Relaxed structures from a DFT study of the aqueous cleavage of the Y-O bond of Y(OH)2(H2O)-OSi(OH)3 (a cluster model of a silicate of Y) by HCl; 3 further explicit waters, its parts already together

They can include metastable forms and fragments. Learned potentials proposed many of the starting structures.

The reactants' complex (1 Cl, 14 H, 10 O, 1 Si and 1 Y atoms, singlet), relaxed in B3LYP-D4 in a continuum of water:
27
pbc="F F F"
O -0.513 -3.03 0.989
Si 0.629 -2.417 -0.02
O 1.977 -1.958 0.859
O 1.024 -3.762 -0.899
O 0.182 -1.158 -0.875
Y -0.599 0.861 -1.078
O -0.369 1.162 1.33
O 1.589 1.781 -0.932
O -2.722 -0.026 -0.436
Cl -2.327 -0.992 2.497
O -0.852 1.09 -3.151
O 2.332 0.666 1.397
O -1.509 3.069 -0.705
H -1.076 -2.388 1.483
H 2.362 -2.612 1.461
H 1.744 -3.675 -1.54
H -0.908 0.505 1.83
H 2.192 1.634 -1.678
H -2.731 -0.366 0.496
H -3.502 0.545 -0.518
H 0.57 1.004 1.581
H 2.048 1.434 -0.123
H -0.96 1.292 -4.085
H 2.315 -0.316 1.268
H 3.054 0.859 2.013
H -2.123 3.47 -1.339
H -1.827 3.326 0.175

The products' complex (1 Cl, 14 H, 10 O, 1 Si and 1 Y atoms, singlet), relaxed in B3LYP-D4 in a continuum of water:
27
pbc="F F F"
O 0.445 4.106 -0.959
Si 0.2 2.534 -0.503
O 1.56 1.993 0.329
O -1.035 2.666 0.568
O -0.036 1.503 -1.69
Y -0.953 -1.434 0.695
O -0.235 -2.804 2.501
O -1.625 0.36 1.719
O 0.403 -2.442 -0.982
Cl -2.995 -3.087 0.713
O 1.235 -0.577 1.143
O 1.642 -0.448 -2.205
O -1.74 -0.319 -1.214
H 1.039 4.259 -1.707
H 1.865 2.545 1.065
H -1.288 1.806 1.032
H 0.496 -2.551 3.087
H -1.463 0.44 2.67
H 0.893 -1.741 -1.513
H -0.051 -3.004 -1.629
H -0.787 -3.428 2.997
H 1.412 0.361 0.867
H 1.979 -1.098 0.804
H 1.032 0.34 -2.035
H 1.712 -0.52 -3.168
H -1.089 0.454 -1.453
H -2.618 0.083 -1.133

An intermediate (1 Cl, 14 H, 10 O, 1 Si and 1 Y atoms, singlet), relaxed in B3LYP-D4 in a continuum of water:
27
pbc="F F F"
O 1.522 -1.191 -2.508
Si 0.643 -1.977 -1.36
O -0.03 -3.316 -2.062
O 1.618 -2.655 -0.219
O -0.423 -0.961 -0.704
Y -0.606 1.237 -0.684
O -1.802 1.217 1.444
O 0.718 1.33 -2.406
O 1.212 1.211 0.871
Cl -2.946 1.528 -1.879
O -1.259 -1.412 1.798
O 1.429 -1.177 2.119
O -0.334 3.611 -0.346
H 1.314 -0.207 -2.553
H -0.479 -3.184 -2.91
H 1.677 -2.172 0.636
H -1.767 0.278 1.758
H 1.363 2.02 -2.61
H 1.354 0.38 1.395
H 1.296 1.946 1.498
H -0.408 4.212 -1.106
H -1.031 -1.393 0.825
H -1.873 -2.15 1.927
H 0.473 -1.367 2.274
H 1.886 -1.326 2.961
H -0.807 4.047 0.381
H -2.738 1.47 1.459
